Relaxed crystal structures

Y2NiRh (Amm2), relaxed in r2SCAN:
{"group": "Amm2", "cell": {"a": 4.053, "b": 3.852, "c": 10.583}, "sites": [["Y", "2a", 0, 0, 0], ["Y", "2b", 0.5, 0, 0.2834], ["Ni", "2a", 0, 0, 0.7184], ["Rh", "2b", 0.5, 0, 0.567]]}

Ni2Rh3 (C2/m), relaxed in r2SCAN:
{"group": "C2/m", "cell": {"a": 8.2, "b": 3.688, "c": 5.822, "beta": 134.13}, "sites": [["Ni", "4i", 0.3968, 0, 0.1976], ["Rh", "2a", 0, 0, 0], ["Rh", "4i", 0.1984, 0, 0.6024]]}

Ca2NiRh3 (R-3m), relaxed in r2SCAN:
{"group": "R-3m", "cell": {"a": 5.314, "c": 12.475}, "sites": [["Ca", "6c", 0, 0, 0.3751], ["Ni", "3a", 0, 0, 0], ["Rh", "9d", 0.5, 0, 0.5]]}

NiRh3Cd2 (R-3m), relaxed in r2SCAN:
{"group": "R-3m", "cell": {"a": 5.2, "c": 11.914}, "sites": [["Cd", "6c", 0, 0, 0.3761], ["Ni", "3a", 0, 0, 0], ["Rh", "9d", 0.5, 0, 0.5]]}

HfNiRh2 (P4/mmm), relaxed in r2SCAN:
{"group": "P4/mmm", "cell": {"a": 3.918, "c": 3.737}, "sites": [["Hf", "1a", 0, 0, 0], ["Ni", "1c", 0.5, 0.5, 0], ["Rh", "2e", 0, 0.5, 0.5]]}
